Relaxed structures from a DFT study of these cases:
- MoCl5 adsorbed on a full inhibitor layer of (3-aminopropyl)triethoxysilane (bound by APTES + H* → SiC7H18NO2* + C2H6O; 1.4 per nm²) on amorphous SiO2 with 4.1 OH per nm²
- the reaction [C7H17NO2Si]H* + MoCl5 → [C7H17NO2Si]MoCl4* + HCl at a full inhibitor layer of (3-aminopropyl)triethoxysilane (bound by APTES + H* → SiC7H18NO2* + C2H6O; 1.4 per nm²) on amorphous SiO2 with 4.1 OH per nm²
- the reaction O-H* + MoCl5 → O-MoCl4* + HCl at a full inhibitor layer of (3-aminopropyl)triethoxysilane (bound by APTES + H* → SiC7H18NO2* + C2H6O; 1.4 per nm²) on amorphous SiO2 with 4.1 OH per nm²
- MoCl5 adsorbed on a full inhibitor layer of (3-aminopropyl)triethoxysilane (bound by APTES + H* → SiC7H18NO2* + C2H6O; 1.4 per nm²), less one molecule per cell, on amorphous SiO2 with 4.1 OH per nm²
- the reaction O-H* + MoCl5 → O-MoCl4* + HCl at a full inhibitor layer of (3-aminopropyl)triethoxysilane (bound by APTES + H* → SiC7H18NO2* + C2H6O; 1.4 per nm²), less one molecule per cell, on amorphous SiO2 with 4.1 OH per nm²
- the reaction [C7H17NO2Si]H* + MoCl5 → [C7H17NO2Si]MoCl4* + HCl at a full inhibitor layer of (3-aminopropyl)triethoxysilane (bound by APTES + H* → SiC7H18NO2* + C2H6O; 1.4 per nm²), less one molecule per cell, on amorphous SiO2 with 4.1 OH per nm²

They can include metastable forms and reference structures, such as a clean host or a free molecule. Learned potentials proposed many of the starting structures, and made any amorphous part.

A slab (C14H46N2O64Si31), relaxed in r2SCAN+rVV10 with the first 34 atoms held:
157
Lattice="12.0481 0 0 -0.1842 12.0409 0 0 0 27.5" pbc="T T F"
H 6.495 8.504 6
H 1.397 2.37 6.221
H 5.891 4.253 6.189
H 11.44 11.547 6.235
O 0.269 11.591 6.618
O 0.771 2.226 6.933
O 8.161 3.645 7.092
H 10.633 4.226 7.212
Si 6.606 3.958 7.436
Si 6.571 8.685 7.449
Si 0.771 0.764 7.654
O 7.192 10.182 7.743
H 2.94 4.14 7.884
Si 9.444 3.98 8.027
O 5.941 2.668 8.148
O 7.549 7.546 8.092
O 5.076 8.57 8.086
O 2.237 0.405 8.21
O 6.488 5.182 8.481
O 9.145 0.083 8.704
O 11.695 0.874 8.784
O 9.067 5.368 8.81
O 3.884 10.753 8.875
O 9.703 2.679 8.951
Si 7.654 6.183 8.968
Si 7.948 10.878 9
Si 3.326 0.06 9.347
Si 10.2 1.178 9.301
Si 4.285 9.267 9.312
O 8.806 9.659 9.647
O 2.968 8.441 9.835
O 6.863 11.426 10.101
O 5.329 9.28 10.562
O 2.308 11.819 10.685
Si 3.02 4.298 9.329
O 3.041 5.894 9.458
O 4.47 1.162 9.66
Si 5.365 2.511 9.665
O 4.381 3.739 9.992
O 1.804 3.61 10.156
O 7.303 6.433 10.524
Si 2.861 7.02 10.569
O 6.531 2.619 10.796
O 10.349 1.103 10.901
Si 9.191 9.466 11.214
O 1.412 6.781 11.26
O 10.683 9.982 11.479
O 11.725 3.291 11.551
O 4.13 7.041 11.593
Si 1.291 3.323 11.667
O 9.007 7.949 11.706
Si 7.111 11.486 11.718
O 9.035 3.188 11.762
Si 10.444 2.375 11.909
Si 4.984 8.4 11.919
O 7.961 0.866 12.047
Si 7.606 2.44 11.998
Si 7.675 7.063 11.958
Si 1.98 0.29 12.123
O 8.169 10.346 12.092
O 1.939 1.925 12.219
O 0.302 11.803 12.336
O 6.413 7.945 12.518
O 1.7 4.58 12.65
Si 1.171 6.133 12.73
Si 11.402 10.588 12.788
O 5.882 11.329 12.767
O 4.017 9.264 12.886
O 8.014 5.947 13.068
O 11.722 6.181 13.328
O 2.716 11.616 13.253
O 10.706 1.836 13.397
O 0.229 9.353 13.364
O 7.099 2.796 13.494
O 1.972 7.188 13.699
O 10.331 11.241 13.827
Si 3.355 10.292 13.946
Si 10.249 0.692 14.439
Si 1.154 8.46 14.35
Si 5.924 11.333 14.423
Si 8.455 6.098 14.625
O 8.727 1.035 14.838
H 4.343 6.161 14.754
O 9.744 7.073 14.772
O 6.179 0.81 14.947
Si 7.35 1.915 14.861
Si 11.271 6.514 14.896
O 2.281 9.493 14.878
O 7.094 10.403 15.023
O 4.492 10.796 14.953
H 2.396 4.359 15.086
O 8.875 4.659 15.261
O 7.228 6.755 15.42
O 0.168 7.768 15.432
H 6.772 9.58 15.433
H 9.839 4.672 15.553
H 5.106 4.824 15.59
O 11.197 0.815 15.73
H 2.22 0.693 15.842
O 11.347 5.238 15.828
C 4.613 5.794 15.751
H 7.8 3.63 16.077
C 2.638 4.321 16.15
O 7.218 2.846 16.166
H 3.285 3.456 16.309
H 0.513 4.558 16.378
Si 5.974 6.842 16.43
H 11.146 10.242 16.407
H 2.683 6.443 16.499
O 5.687 8.458 16.51
C 3.354 5.583 16.593
C 2.079 0.438 16.899
N 1.366 4.105 16.892
H 1.551 11.44 16.949
H 1.2 3.096 17.034
H 9.52 10.503 17.036
H 4.146 -0.001 17.22
H 3.202 9.225 17.169
Si 11.51 0.939 17.314
H 10.801 3.207 17.318
C 10.568 10.374 17.327
O 1.065 1.303 17.449
H 5.488 10.238 17.456
C 3.362 0.607 17.673
H 3.698 1.647 17.656
H 3.608 5.484 17.655
H 10.403 8.275 17.689
C 5.292 9.187 17.678
H 1.348 4.535 17.824
O 6.365 6.278 17.912
C 10.649 2.401 18.049
H 11.145 5.279 17.989
C 3.835 8.974 18.02
O 11.016 11.55 18.024
H 9.567 2.227 18.058
H 8.386 5.898 18.096
H 7.942 7.602 18.235
C 10.736 9.169 18.221
H 3.649 7.937 18.308
C 7.632 6.583 18.503
H 5.93 8.896 18.519
H 11.786 9.037 18.49
H 3.227 0.307 18.713
N 11.533 5.228 18.93
H 3.555 9.611 18.863
H 10.151 9.281 19.136
H 11.46 6.165 19.308
C 11.139 2.842 19.436
H 0.179 2.74 19.509
H 9.693 4.416 19.693
C 10.783 4.285 19.773
C 7.531 6.439 20.003
H 10.715 2.181 20.197
H 7.232 5.425 20.268
H 6.79 7.132 20.406
H 8.495 6.652 20.47
H 11.054 4.485 20.813

A slab (C14Cl5H46MoN2O64Si31, net moment 1 μB), relaxed in r2SCAN+rVV10 with the first 34 atoms held:
163
Lattice="12.0481 0 0 -0.1842 12.0409 0 0 0 27.5" pbc="T T F"
H 6.495 8.504 6
H 1.397 2.37 6.221
H 5.891 4.253 6.189
H 11.44 11.547 6.235
O 0.269 11.591 6.618
O 0.771 2.226 6.933
O 8.161 3.645 7.092
H 10.633 4.226 7.212
Si 6.606 3.958 7.436
Si 6.571 8.685 7.449
Si 0.771 0.764 7.654
O 7.192 10.182 7.743
H 2.94 4.14 7.884
Si 9.444 3.98 8.027
O 5.941 2.668 8.148
O 7.549 7.546 8.092
O 5.076 8.57 8.086
O 2.237 0.405 8.21
O 6.488 5.182 8.481
O 9.145 0.083 8.704
O 11.695 0.874 8.784
O 9.067 5.368 8.81
O 3.884 10.753 8.875
O 9.703 2.679 8.951
Si 7.654 6.183 8.968
Si 7.948 10.878 9
Si 3.326 0.06 9.347
Si 10.2 1.178 9.301
Si 4.285 9.267 9.312
O 8.806 9.659 9.647
O 2.968 8.441 9.835
O 6.863 11.426 10.101
O 5.329 9.28 10.562
O 2.308 11.819 10.685
Si 3.002 4.285 9.326
O 2.995 5.88 9.455
O 4.477 1.164 9.664
Si 5.365 2.52 9.68
O 4.373 3.746 9.989
O 1.789 3.556 10.123
O 7.306 6.444 10.524
Si 2.844 7.017 10.562
O 10.283 1.066 10.906
O 6.495 2.654 10.872
O 1.387 6.797 11.242
Si 9.227 9.489 11.205
O 11.701 3.225 11.521
O 10.72 9.984 11.468
Si 1.268 3.287 11.636
O 4.136 7.014 11.559
O 9.003 7.979 11.71
Si 7.086 11.437 11.715
O 9.015 3.138 11.826
Si 10.433 2.317 11.935
Si 7.654 7.118 11.941
Si 4.943 8.4 11.908
Si 1.998 0.275 12.137
O 7.811 0.847 12.147
Si 7.572 2.43 12.074
O 8.243 10.4 12.085
O 1.94 1.913 12.221
O 0.321 11.784 12.338
O 6.389 7.986 12.504
O 1.654 4.568 12.581
Si 1.136 6.116 12.696
O 5.856 11.096 12.704
O 3.907 9.219 12.833
Si 11.443 10.556 12.797
O 7.989 6.039 13.092
O 11.675 6.149 13.289
O 0.245 9.288 13.321
O 2.731 11.601 13.266
O 10.732 1.781 13.412
O 7.197 2.788 13.653
O 1.947 7.134 13.683
Si 3.315 10.241 13.946
O 10.421 11.193 13.89
H 3.124 3.778 14.295
Si 1.144 8.408 14.345
H 5.037 5.461 14.433
Si 5.942 11.104 14.359
Si 10.369 0.647 14.513
H 7.832 4.115 14.717
Si 8.303 6.275 14.666
O 6.235 0.609 14.77
O 8.817 0.935 14.87
Si 7.402 1.679 14.879
Si 11.297 6.421 14.883
O 9.751 6.901 14.947
O 2.243 9.458 14.881
O 7.159 10.244 14.949
O 4.51 10.652 14.922
H 7.065 9.288 15.063
H 1.315 2.676 15.28
O 8.297 4.755 15.289
C 3.05 3.756 15.383
O 7.177 7.201 15.35
O 0.138 7.709 15.399
C 5.007 5.331 15.525
H 2.917 5.887 15.624
H 3.681 2.932 15.742
N 1.634 3.525 15.742
H 5.614 4.446 15.749
H 0.364 4.575 15.682
O 11.298 0.872 15.782
O 11.541 5.116 15.763
C 3.56 5.068 15.955
O 7.159 2.457 16.291
Si 5.851 6.799 16.283
O 4.916 8.125 16.26
H 11.64 9.998 16.461
H 1.601 3.296 16.733
H 8.548 4.405 16.677
H 9.944 10.32 16.838
O 1.568 0.502 16.869
H 3.493 5.027 17.046
H 3.159 11.59 16.952
H 3.997 9.711 17.106
Si 12.032 0.681 17.24
H 1.768 10.541 17.233
H 2.415 7.751 17.251
C 10.938 10.184 17.283
C 4.336 8.73 17.427
H 11.518 3.003 17.528
C 2.197 11.523 17.46
H 10.641 8.107 17.738
O 6.386 6.472 17.777
Cl 8.733 0.528 17.992
Cl 8.763 4.118 18.02
C 3.195 7.919 17.997
O 11.304 11.379 17.978
Cl 5.605 0.337 18.072
Mo 7.028 2.084 18.129
H 11.901 5.053 18.106
H 8.359 6.959 18.138
H 7.244 8.326 18.213
H 5.112 8.878 18.185
C 10.937 9.025 18.249
C 11.751 2.209 18.25
H 1.432 5.288 18.427
H 3.547 6.952 18.365
Cl 5.224 3.508 18.455
C 7.361 7.265 18.47
H 1.782 2.703 18.711
H -0.119 8.866 18.673
H 10.823 2.068 18.813
H 2.745 8.449 18.839
N 0.52 5.186 18.858
C 2.363 11.686 18.955
H 10.238 9.217 19.065
H 2.966 0.622 19.197
C 0.802 2.68 19.207
H 3.049 10.925 19.336
H 1.408 11.564 19.468
C 0.514 4.067 19.795
H 0.907 1.963 20.028
C 7.203 7.044 19.953
H 7.316 5.984 20.186
Cl 7.535 2.328 20.347
H 11.583 4.048 20.285
H 6.216 7.366 20.287
H 7.959 7.608 20.501
H 1.249 4.283 20.575

A slab (C14Cl4H45MoN2O64Si31, net moment 1 μB), relaxed in r2SCAN+rVV10 with the first 34 atoms held:
161
Lattice="12.0481 0 0 -0.1842 12.0409 0 0 0 27.5" pbc="T T F"
H 6.495 8.504 6
H 1.397 2.37 6.221
H 5.891 4.253 6.189
H 11.44 11.547 6.235
O 0.269 11.591 6.618
O 0.771 2.226 6.933
O 8.161 3.645 7.092
H 10.633 4.226 7.212
Si 6.606 3.958 7.436
Si 6.571 8.685 7.449
Si 0.771 0.764 7.654
O 7.192 10.182 7.743
H 2.94 4.14 7.884
Si 9.444 3.98 8.027
O 5.941 2.668 8.148
O 7.549 7.546 8.092
O 5.076 8.57 8.086
O 2.237 0.405 8.21
O 6.488 5.182 8.481
O 9.145 0.083 8.704
O 11.695 0.874 8.784
O 9.067 5.368 8.81
O 3.884 10.753 8.875
O 9.703 2.679 8.951
Si 7.654 6.183 8.968
Si 7.948 10.878 9
Si 3.326 0.06 9.347
Si 10.2 1.178 9.301
Si 4.285 9.267 9.312
O 8.806 9.659 9.647
O 2.968 8.441 9.835
O 6.863 11.426 10.101
O 5.329 9.28 10.562
O 2.308 11.819 10.685
Si 3.011 4.292 9.322
O 3.02 5.886 9.455
O 4.471 1.162 9.66
Si 5.357 2.516 9.662
O 4.372 3.741 9.992
O 1.792 3.573 10.117
O 7.304 6.444 10.521
Si 2.854 7.02 10.561
O 6.519 2.636 10.8
O 10.313 1.09 10.907
O 1.393 6.795 11.231
Si 9.193 9.47 11.218
O 11.707 3.276 11.51
O 10.678 9.988 11.509
Si 1.274 3.307 11.628
O 4.128 7.029 11.579
O 8.996 7.958 11.724
Si 7.094 11.469 11.717
O 9.019 3.172 11.775
Si 10.435 2.366 11.909
Si 4.97 8.396 11.92
Si 7.579 2.454 12.007
Si 7.667 7.061 11.965
Si 1.968 0.281 12.123
O 7.875 0.87 12.112
O 8.195 10.376 12.093
O 1.919 1.919 12.211
O 0.289 11.798 12.333
O 6.4 7.937 12.523
O 1.688 4.577 12.583
Si 1.16 6.125 12.69
O 5.859 11.207 12.728
Si 11.387 10.6 12.824
O 3.973 9.245 12.868
O 8.015 5.919 13.042
O 2.692 11.599 13.25
O 11.706 6.131 13.29
O 10.732 1.86 13.402
O 0.182 9.348 13.409
O 7.082 2.848 13.513
O 1.942 7.175 13.669
Si 3.319 10.269 13.942
O 10.352 11.289 13.883
H 2.952 3.763 14.372
Si 1.13 8.433 14.354
Si 5.909 11.242 14.382
Si 10.317 0.749 14.499
H 4.623 5.621 14.506
Si 8.442 5.909 14.612
O 6.24 0.748 14.778
Si 7.369 1.875 14.787
O 8.786 1.122 14.902
Si 11.301 6.42 14.868
O 9.747 6.846 14.875
O 2.259 9.461 14.876
O 4.468 10.78 14.93
O 8.834 4.388 15.04
O 7.053 10.31 15.026
H 1.132 2.584 15.271
O 7.245 6.562 15.446
O 0.148 7.692 15.413
H 6.718 9.478 15.405
C 2.884 3.639 15.452
H 9.695 4.331 15.492
H 5.401 4.396 15.465
C 4.768 5.291 15.544
H 3.507 2.775 15.723
H 0.298 4.494 15.708
O 11.242 0.951 15.783
N 1.466 3.394 15.789
O 11.498 5.096 15.759
H 2.693 5.702 16.005
C 3.415 4.891 16.136
O 7.057 2.662 16.227
Si 5.876 6.557 16.322
O 5.358 8.119 16.251
H 11.189 10.043 16.358
H 9.499 10.445 16.686
H 1.414 3.114 16.765
H 2.723 7.83 16.934
O 1.361 0.236 16.982
H 4.378 9.723 17.011
H 2.855 11.159 17.102
H 3.503 4.71 17.214
C 10.465 10.235 17.16
Si 11.845 0.605 17.271
C 4.645 8.725 17.35
H 1.372 10.268 17.446
H 10.019 8.17 17.498
H 11.385 2.931 17.629
C 1.896 11.215 17.617
Cl 5.267 0.7 17.725
C 3.417 7.946 17.767
O 6.213 6.186 17.87
O 10.862 11.386 17.922
Mo 6.928 2.298 17.987
C 10.365 9.034 18.068
H 11.807 4.98 18.196
H 3.684 6.959 18.151
H 7.271 7.952 18.211
H 5.328 8.833 18.199
C 11.641 2.12 18.323
H 8.204 6.461 18.338
H 1.366 5.152 18.396
H 11.334 8.789 18.506
Cl 8.573 3.809 18.615
C 7.237 6.915 18.568
H 2.894 8.476 18.565
H 1.699 2.564 18.71
Cl 8.234 0.652 18.789
H 10.736 1.98 18.923
N 0.486 5.081 18.895
H 9.657 9.227 18.877
C 2.096 11.448 19.098
C 0.735 2.569 19.239
H 2.785 0.357 19.274
Cl 5.479 3.404 19.323
H 2.718 10.655 19.52
H 1.141 11.444 19.628
C 0.503 3.965 19.832
H 0.853 1.853 20.059
C 6.964 6.866 20.05
H 5.995 7.313 20.281
H 11.596 3.967 20.367
H 6.959 5.832 20.397
H 1.279 4.167 20.577
H 7.737 7.412 20.593

A slab (C14Cl5H46MoN2O64Si31, net moment 1 μB), relaxed in r2SCAN+rVV10 with the first 34 atoms held:
163
Lattice="12.0481 0 0 -0.1842 12.0409 0 0 0 27.5" pbc="T T F"
H 6.495 8.504 6
H 1.397 2.37 6.221
H 5.891 4.253 6.189
H 11.44 11.547 6.235
O 0.269 11.591 6.618
O 0.771 2.226 6.933
O 8.161 3.645 7.092
H 10.633 4.226 7.212
Si 6.606 3.958 7.436
Si 6.571 8.685 7.449
Si 0.771 0.764 7.654
O 7.192 10.182 7.743
H 2.94 4.14 7.884
Si 9.444 3.98 8.027
O 5.941 2.668 8.148
O 7.549 7.546 8.092
O 5.076 8.57 8.086
O 2.237 0.405 8.21
O 6.488 5.182 8.481
O 9.145 0.083 8.704
O 11.695 0.874 8.784
O 9.067 5.368 8.81
O 3.884 10.753 8.875
O 9.703 2.679 8.951
Si 7.654 6.183 8.968
Si 7.948 10.878 9
Si 3.326 0.06 9.347
Si 10.2 1.178 9.301
Si 4.285 9.267 9.312
O 8.806 9.659 9.647
O 2.968 8.441 9.835
O 6.863 11.426 10.101
O 5.329 9.28 10.562
O 2.308 11.819 10.685
Si 3.001 4.285 9.326
O 3.005 5.882 9.449
O 4.479 1.162 9.665
Si 5.364 2.52 9.678
O 4.372 3.744 9.99
O 1.788 3.565 10.131
O 7.305 6.444 10.524
Si 2.848 7.014 10.558
O 10.287 1.067 10.907
O 6.501 2.659 10.864
O 1.394 6.785 11.239
Si 9.227 9.492 11.205
O 11.71 3.221 11.541
O 10.722 9.985 11.469
Si 1.278 3.285 11.647
O 4.14 7.013 11.557
O 9.004 7.983 11.71
Si 7.086 11.442 11.715
O 9.023 3.139 11.83
Si 10.439 2.312 11.944
Si 7.656 7.121 11.937
Si 4.945 8.399 11.907
Si 1.999 0.273 12.139
O 7.808 0.853 12.145
Si 7.575 2.438 12.067
O 8.242 10.404 12.085
O 1.951 1.909 12.218
O 0.322 11.782 12.346
O 6.392 7.987 12.504
O 1.673 4.562 12.594
Si 1.149 6.109 12.697
O 5.855 11.106 12.705
O 3.914 9.216 12.837
Si 11.442 10.554 12.799
O 7.994 6.042 13.087
O 11.689 6.143 13.29
O 0.241 9.286 13.329
O 2.732 11.595 13.264
O 10.725 1.77 13.423
O 7.191 2.805 13.643
O 1.958 7.137 13.674
Si 3.318 10.239 13.946
O 10.41 11.185 13.888
Si 1.151 8.403 14.342
H 5.009 5.528 14.446
Si 5.935 11.125 14.36
Si 10.342 0.634 14.515
H 3.031 3.782 14.483
H 7.831 4.136 14.717
Si 8.318 6.3 14.654
O 6.206 0.633 14.768
O 8.788 0.936 14.854
Si 7.382 1.694 14.866
Si 11.31 6.41 14.884
O 9.768 6.915 14.932
O 2.246 9.454 14.881
O 4.509 10.658 14.925
H 7.089 9.323 15.048
O 7.163 10.284 14.957
O 8.291 4.781 15.289
O 7.206 7.245 15.335
O 0.156 7.697 15.403
C 5.013 5.401 15.538
C 3.021 3.847 15.573
H 5.607 4.503 15.745
H 2.937 5.992 15.674
O 11.229 0.835 15.818
H 0.385 4.579 15.765
O 11.525 5.11 15.77
H 1.363 2.709 15.922
H 3.663 3.043 15.959
C 3.579 5.183 16.03
N 1.636 3.68 16.05
O 7.145 2.485 16.275
Si 5.89 6.851 16.283
O 4.965 8.184 16.287
H 11.521 9.951 16.415
H 8.573 4.422 16.614
O 1.485 0.422 16.896
H 9.84 10.184 16.907
H 3.099 11.556 16.96
H 1.62 3.858 17.06
H 3.54 5.208 17.122
H 4.097 9.784 17.157
H 1.737 10.466 17.212
Si 11.95 0.595 17.271
H 2.486 7.844 17.311
C 10.866 10.088 17.283
C 4.422 8.794 17.466
C 2.138 11.453 17.464
H 11.521 2.908 17.594
H 10.698 7.99 17.711
O 6.45 6.52 17.768
Cl 8.616 0.461 17.953
Cl 8.825 4.102 17.966
O 11.216 11.281 17.985
Cl 5.48 0.486 18.086
Mo 7.019 2.136 18.113
H 8.442 6.968 18.065
C 3.274 8 18.051
H 11.921 4.957 18.201
H 7.356 8.355 18.187
H 5.213 8.922 18.212
C 10.985 8.911 18.222
C 11.681 2.098 18.316
H 3.612 7.026 18.413
C 7.461 7.289 18.431
Cl 5.315 3.648 18.508
H -0.035 8.803 18.573
H 10.728 1.993 18.839
H 1.717 2.433 18.836
N 0.714 4.888 18.765
H 2.845 8.542 18.898
C 2.3 11.58 18.964
H 0.874 5.813 19.145
H 10.336 9.054 19.087
H 2.866 0.523 19.235
C 0.731 2.491 19.308
H 3.017 10.838 19.323
H 1.35 11.41 19.475
C 0.554 3.906 19.846
C 7.349 7.059 19.917
H 0.743 1.789 20.146
H 7.45 5.996 20.139
Cl 7.613 2.336 20.321
H 6.378 7.396 20.286
H 11.631 3.986 20.358
H 8.13 7.607 20.446
H 1.33 4.104 20.589

A slab (C14H46N2O64Si31), relaxed in r2SCAN+rVV10 with the first 34 atoms held:
157
Lattice="12.0481 0 0 -0.1842 12.0409 0 0 0 27.5" pbc="T T F"
H 6.495 8.504 6
H 1.397 2.37 6.221
H 5.891 4.253 6.189
H 11.44 11.547 6.235
O 0.269 11.591 6.618
O 0.771 2.226 6.933
O 8.161 3.645 7.092
H 10.633 4.226 7.212
Si 6.606 3.958 7.436
Si 6.571 8.685 7.449
Si 0.771 0.764 7.654
O 7.192 10.182 7.743
H 2.94 4.14 7.884
Si 9.444 3.98 8.027
O 5.941 2.668 8.148
O 7.549 7.546 8.092
O 5.076 8.57 8.086
O 2.237 0.405 8.21
O 6.488 5.182 8.481
O 9.145 0.083 8.704
O 11.695 0.874 8.784
O 9.067 5.368 8.81
O 3.884 10.753 8.875
O 9.703 2.679 8.951
Si 7.654 6.183 8.968
Si 7.948 10.878 9
Si 3.326 0.06 9.347
Si 10.2 1.178 9.301
Si 4.285 9.267 9.312
O 8.806 9.659 9.647
O 2.968 8.441 9.835
O 6.863 11.426 10.101
O 5.329 9.28 10.562
O 2.308 11.819 10.685
Si 3.009 4.296 9.326
O 3.013 5.89 9.456
O 4.469 1.164 9.662
Si 5.359 2.517 9.662
O 4.372 3.743 9.99
O 1.794 3.593 10.143
O 7.303 6.451 10.517
Si 2.855 7.021 10.566
O 6.529 2.643 10.787
O 10.337 1.099 10.907
Si 9.197 9.474 11.215
O 1.402 6.8 11.255
O 11.719 3.274 11.547
O 10.685 10.005 11.48
O 4.135 7.023 11.576
Si 1.285 3.315 11.655
O 9.007 7.96 11.721
Si 7.103 11.48 11.716
O 9.029 3.179 11.79
Si 10.44 2.366 11.921
Si 4.975 8.39 11.914
O 7.923 0.873 12.043
Si 7.586 2.448 11.999
Si 7.67 7.071 11.956
Si 2.007 0.289 12.136
O 8.188 10.366 12.095
O 1.952 1.929 12.222
O 0.323 11.815 12.354
O 6.408 7.95 12.514
O 1.671 4.589 12.624
Si 1.148 6.14 12.714
O 3.969 9.245 12.846
Si 11.413 10.603 12.789
O 5.882 11.278 12.763
O 7.998 5.92 13.03
O 11.681 6.182 13.292
O 0.23 9.356 13.345
O 2.75 11.617 13.266
O 10.726 1.849 13.421
O 7.05 2.802 13.488
O 1.933 7.178 13.706
O 10.356 11.259 13.847
Si 3.365 10.265 13.945
Si 1.139 8.466 14.349
Si 10.234 0.707 14.449
H 4.533 5.239 14.378
Si 5.945 11.302 14.419
H 2.44 3.494 14.589
Si 8.385 5.968 14.607
O 8.671 0.992 14.75
Si 7.304 1.891 14.832
Si 11.225 6.534 14.842
O 9.664 6.96 14.813
O 6.127 0.793 14.915
O 2.269 9.491 14.874
O 4.551 10.678 14.94
O 7.128 10.395 15.029
O 8.866 4.493 15.12
H 7.969 10.777 15.309
H 5.099 3.941 15.406
H 9.792 4.505 15.45
C 4.631 4.931 15.425
O 7.105 6.489 15.417
O 0.092 7.787 15.391
C 2.523 3.556 15.674
O 11.048 0.879 15.838
O 11.363 5.236 15.778
H 2.641 5.707 15.781
H 0.156 4.588 15.903
H 0.696 2.64 15.995
H 3.111 2.692 16.006
H 1.688 0.568 16.126
C 3.238 4.838 16.07
O 7.191 2.748 16.188
N 1.157 3.516 16.237
H 7.742 3.55 16.169
Si 5.799 6.07 16.307
H 8.6 8.579 16.583
O 4.931 7.391 16.676
H 2.766 11.539 16.743
H 0.441 10.488 16.82
H 5.951 9.169 16.855
O 9.48 11.058 16.948
C 2.056 0.058 17.018
H 3.303 4.873 17.164
Si 10.614 0.306 17.324
H 10.75 3.209 17.284
H 1.205 3.527 17.253
H 3.489 9.455 17.281
H 10.154 8.508 17.425
C 5.38 8.482 17.484
C 9.097 8.756 17.537
O 6.479 5.374 17.628
C 0.812 11.179 17.586
H 2.336 0.807 17.762
H 8.743 1.741 17.862
H 10.73 5.554 17.946
H 5.172 3.807 17.99
C 8.931 10.195 17.96
C 4.173 9.167 18.079
H 7.872 10.448 18.078
O 11.774 11.937 18.137
C 9.736 1.6 18.304
C 10.495 2.931 18.312
H 6.043 8.107 18.275
H 8.654 8.087 18.279
H 8.761 4.189 18.374
H 1.221 10.577 18.401
C 5.798 4.518 18.542
H 4.471 10.065 18.626
H 3.645 8.501 18.765
H 11.443 2.826 18.852
C 9.711 4.083 18.92
N 10.529 5.297 18.908
H 9.433 10.38 18.917
H 6.567 3.929 19.049
H 4.22 5.909 19.047
H 9.576 1.246 19.328
H 10.012 6.07 19.31
C 4.983 5.307 19.546
H 9.459 3.846 19.959
H 5.627 5.98 20.114
H 4.484 4.634 20.246
